Relaxed structures: Fm-3m SrF2(111) on P42/nmc ZrO2(100)

5 cells of SrF2(111) on 4 of ZrO2(100), with [1-21] along [010]; the film is strained by +1.9% and +1.7% in the plane and −1.5% along its normal. The learned potential PET-MAD placed the film on the substrate, for up to three pairs of terminations. DFT then relaxed up to 6 Å on each side of the interface, with the rest of the substrate held and the rest of the film rigid, and the same atoms of each slab alone.

The interface (60 F, 88 O, 30 Sr and 44 Zr atoms), relaxed in r2SCAN+rVV10:
222
Lattice="-7.1917 0 0 -3.5958 -10.4024 0 0 0 51.2" pbc="T T F"
O -8.991 -9.426 6.597
O -5.395 -9.426 6.597
O -5.395 -4.224 6.597
O -1.799 -4.224 6.597
O -8.99 -6.974 6.652
O -5.395 -6.974 6.652
O -5.395 -1.773 6.652
O -1.799 -1.773 6.652
Zr -7.192 -8.295 6.936
Zr -3.596 -8.295 6.936
Zr -7.192 -3.094 6.936
Zr -3.596 -3.094 6.936
Zr -8.989 -5.644 8.202
Zr -5.393 -5.644 8.202
Zr -5.393 -0.442 8.202
Zr -1.797 -0.442 8.202
O -7.19 -9.653 8.456
O -3.594 -9.653 8.456
O -7.193 -7.013 8.489
O -3.597 -7.013 8.489
O -7.19 -4.452 8.456
O -3.594 -4.452 8.456
O -7.193 -1.812 8.489
O -3.597 -1.812 8.489
O -8.992 -6.217 10.266
O -5.396 -6.217 10.266
O -5.396 -1.016 10.266
O -1.8 -1.016 10.266
O -8.989 -8.805 10.42
O -5.393 -8.805 10.42
Zr -7.189 -7.856 10.423
Zr -3.593 -7.856 10.423
O -5.393 -3.604 10.42
O -1.797 -3.604 10.42
Zr -7.189 -2.655 10.423
Zr -3.593 -2.655 10.423
O -7.192 -9.361 12.108
O -3.596 -9.361 12.108
O -7.192 -6.761 12.108
O -3.596 -6.761 12.108
Zr -5.394 -5.201 12.108
Zr -1.798 -5.201 12.108
O -7.192 -4.16 12.108
O -3.596 -4.16 12.108
O -7.192 -1.56 12.108
O -3.596 -1.56 12.108
Zr -5.394 0 12.108
Zr -1.798 0 12.108
O -8.99 -8.843 13.906
O -5.394 -8.843 13.906
Zr -7.192 -7.802 13.906
Zr -3.596 -7.802 13.906
O -8.99 -6.242 13.906
O -5.394 -6.242 13.906
O -5.394 -3.642 13.906
O -1.798 -3.642 13.906
Zr -7.192 -2.601 13.906
Zr -3.596 -2.601 13.906
O -5.394 -1.041 13.906
O -1.798 -1.041 13.906
O -7.192 -9.361 15.704
O -3.596 -9.361 15.704
O -7.192 -6.761 15.704
O -3.596 -6.761 15.704
Zr -5.394 -5.201 15.704
Zr -1.798 -5.201 15.704
O -7.192 -4.16 15.704
O -3.596 -4.16 15.704
O -7.192 -1.56 15.704
O -3.596 -1.56 15.704
Zr -5.394 0 15.704
Zr -1.798 0 15.704
O -8.99 -8.843 17.502
O -5.394 -8.843 17.502
Zr -7.192 -7.802 17.502
Zr -3.596 -7.802 17.502
O -8.99 -6.242 17.502
O -5.394 -6.242 17.502
O -5.394 -3.642 17.502
O -1.798 -3.642 17.502
Zr -7.192 -2.601 17.502
Zr -3.596 -2.601 17.502
O -5.394 -1.041 17.502
O -1.798 -1.041 17.502
O -7.192 -9.361 19.299
O -3.596 -9.361 19.299
O -7.192 -6.761 19.299
O -3.596 -6.761 19.299
Zr -5.394 -5.201 19.299
Zr -1.798 -5.201 19.299
O -7.192 -4.16 19.299
O -3.596 -4.16 19.299
O -7.192 -1.56 19.299
O -3.596 -1.56 19.299
Zr -5.394 0 19.299
Zr -1.798 0 19.299
O -8.994 -8.832 21.038
O -5.392 -8.805 20.995
Zr -7.196 -7.854 21.01
Zr -3.596 -7.862 20.991
O -5.382 -3.607 21.004
O -1.81 -3.616 21.043
Zr -7.193 -2.651 21.031
Zr -3.593 -2.624 21.015
O -8.946 -6.225 21.095
O -5.433 -6.234 21.12
O -5.393 -1.021 21.143
O -1.802 -1.006 21.155
O -3.543 -6.905 22.82
O -7.162 -4.336 22.839
O -7.172 -9.539 22.916
O -7.244 -6.903 22.936
O -7.202 -1.689 22.935
O -3.588 -1.726 22.92
O -3.624 -9.568 23.001
O -3.633 -4.346 22.951
Zr -8.995 -5.52 23.09
Zr -5.404 -5.513 23.078
Zr -5.356 -0.313 23.149
Zr -1.843 -0.336 23.213
Zr -7.217 -8.116 24.524
Zr -3.623 -8.133 24.468
Zr -7.213 -2.965 24.473
Zr -3.625 -3.033 24.513
O -5.276 -6.796 24.636
O -1.724 -4.113 24.663
O -8.918 -9.308 24.8
O -9.127 -6.779 24.76
O -5.484 -4.12 24.798
O -5.314 -1.588 24.774
O -1.873 -1.641 24.831
O -5.48 -9.275 24.866
F -7.083 -7.103 26.466
F -3.456 -3.963 26.534
F -3.46 -8.406 26.605
F -7.055 -2.577 26.59
Sr -5.655 -0.282 27.145
F -3.32 -0.265 27.102
Sr -9.313 -6.444 27.325
Sr -5.7 -4.507 27.371
Sr -2.087 -2.221 27.522
Sr -5.676 -8.725 27.559
F -8.279 -8.563 28.228
F -4.531 -6.476 28.173
F -8.102 -4.503 28.16
F -4.672 -2.392 28.212
F -0.746 -0.284 28.214
F -5.71 -8.608 29.943
F -9.34 -6.482 29.851
F -5.736 -4.468 29.864
F -2.114 -2.355 29.915
F -5.706 -0.282 29.879
Sr -8.152 -8.617 30.66
Sr -4.515 -6.503 30.692
Sr -8.116 -4.458 30.684
Sr -4.549 -2.336 30.66
Sr -0.877 -0.282 30.707
F -3.325 -8.6 31.477
F -6.921 -6.52 31.477
F -3.325 -4.439 31.477
F -6.921 -2.359 31.477
F -3.325 -0.278 31.477
F -8.119 -8.599 33.157
F -4.523 -6.519 33.157
F -8.119 -4.438 33.157
F -4.523 -2.358 33.157
F -0.927 -0.277 33.157
Sr -3.325 -8.599 33.959
Sr -6.92 -6.519 33.959
Sr -3.325 -4.438 33.959
Sr -6.92 -2.358 33.959
Sr -3.325 -0.278 33.959
F -5.722 -8.6 34.76
F -9.318 -6.52 34.76
F -5.722 -4.439 34.76
F -2.126 -2.359 34.76
F -5.722 -0.278 34.76
F -3.325 -8.599 36.44
F -6.92 -6.519 36.44
F -3.325 -4.438 36.44
F -6.92 -2.358 36.44
F -3.325 -0.277 36.44
Sr -5.722 -8.599 37.241
Sr -9.318 -6.519 37.241
Sr -5.722 -4.438 37.241
Sr -2.126 -2.358 37.241
Sr -5.722 -0.278 37.241
F -8.12 -8.6 38.042
F -4.524 -6.52 38.042
F -8.12 -4.439 38.042
F -4.524 -2.359 38.042
F -0.928 -0.278 38.042
F -5.722 -8.599 39.722
F -9.318 -6.519 39.722
F -5.722 -4.438 39.722
F -2.126 -2.358 39.722
F -5.722 -0.277 39.722
Sr -8.123 -8.599 40.526
Sr -4.527 -6.519 40.526
Sr -8.123 -4.438 40.526
Sr -4.527 -2.358 40.526
Sr -0.931 -0.277 40.526
F -3.324 -8.599 41.334
F -6.92 -6.518 41.334
F -3.324 -4.438 41.334
F -6.92 -2.357 41.334
F -3.324 -0.277 41.334
F -8.116 -8.599 42.986
F -4.52 -6.518 42.986
F -8.116 -4.438 42.986
F -4.52 -2.358 42.986
F -0.924 -0.277 42.986
Sr -3.322 -8.6 43.79
Sr -6.918 -6.519 43.79
Sr -3.322 -4.439 43.79
Sr -6.918 -2.358 43.79
Sr -3.322 -0.278 43.79
F -5.717 -8.597 44.564
F -9.313 -6.516 44.564
F -5.717 -4.436 44.564
F -2.121 -2.355 44.564
F -5.717 -0.275 44.564

The strained slab of Fm-3m SrF2(111) alone (60 F and 30 Sr atoms), relaxed in r2SCAN+rVV10:
90
Lattice="-7.1917 0 0 -3.5958 -10.4024 0 0 0 32" pbc="T T F"
F -3.334 -8.601 7.034
F -6.93 -6.519 7.035
F -3.333 -4.44 7.034
F -6.93 -2.358 7.034
F -3.331 -0.278 7.034
Sr -5.732 -8.599 7.809
Sr -9.327 -6.519 7.809
Sr -5.731 -4.439 7.809
Sr -2.135 -2.358 7.809
Sr -5.734 -0.278 7.809
F -8.129 -8.6 8.614
F -4.532 -6.518 8.615
F -8.128 -4.439 8.614
F -4.533 -2.358 8.614
F -0.934 -0.277 8.615
F -5.73 -8.597 10.264
F -9.325 -6.517 10.264
F -5.729 -4.437 10.265
F -2.134 -2.356 10.264
F -5.729 -0.276 10.264
Sr -8.128 -8.597 11.075
Sr -4.532 -6.516 11.075
Sr -8.128 -4.437 11.075
Sr -4.532 -2.355 11.075
Sr -0.936 -0.275 11.075
F -3.333 -8.597 11.879
F -6.929 -6.516 11.879
F -3.333 -4.436 11.879
F -6.929 -2.356 11.879
F -3.333 -0.275 11.879
F -8.127 -8.596 13.559
F -4.531 -6.516 13.559
F -8.127 -4.435 13.559
F -4.531 -2.354 13.559
F -0.935 -0.274 13.559
Sr -3.333 -8.596 14.36
Sr -6.928 -6.516 14.36
Sr -3.333 -4.435 14.36
Sr -6.928 -2.355 14.36
Sr -3.333 -0.274 14.36
F -5.73 -8.597 15.161
F -9.326 -6.516 15.161
F -5.73 -4.436 15.161
F -2.134 -2.356 15.161
F -5.73 -0.275 15.161
F -3.333 -8.596 16.842
F -6.929 -6.516 16.842
F -3.333 -4.435 16.842
F -6.928 -2.354 16.842
F -3.333 -0.274 16.842
Sr -5.73 -8.596 17.643
Sr -9.326 -6.516 17.643
Sr -5.73 -4.435 17.643
Sr -2.134 -2.355 17.643
Sr -5.73 -0.274 17.643
F -8.127 -8.597 18.444
F -4.532 -6.516 18.444
F -8.127 -4.436 18.444
F -4.532 -2.356 18.444
F -0.936 -0.275 18.444
F -5.73 -8.596 20.124
F -9.326 -6.516 20.124
F -5.73 -4.435 20.124
F -2.134 -2.354 20.124
F -5.73 -0.274 20.124
Sr -8.131 -8.596 20.928
Sr -4.535 -6.515 20.928
Sr -8.131 -4.435 20.928
Sr -4.535 -2.354 20.928
Sr -0.939 -0.274 20.928
F -3.332 -8.595 21.736
F -6.928 -6.515 21.736
F -3.332 -4.434 21.736
F -6.928 -2.354 21.736
F -3.332 -0.274 21.736
F -8.124 -8.596 23.388
F -4.528 -6.515 23.388
F -8.124 -4.435 23.388
F -4.528 -2.354 23.388
F -0.932 -0.274 23.388
Sr -3.33 -8.597 24.192
Sr -6.926 -6.516 24.192
Sr -3.33 -4.436 24.192
Sr -6.926 -2.355 24.192
Sr -3.33 -0.275 24.192
F -5.725 -8.593 24.966
F -9.321 -6.513 24.966
F -5.725 -4.432 24.966
F -2.129 -2.352 24.966
F -5.725 -0.272 24.966
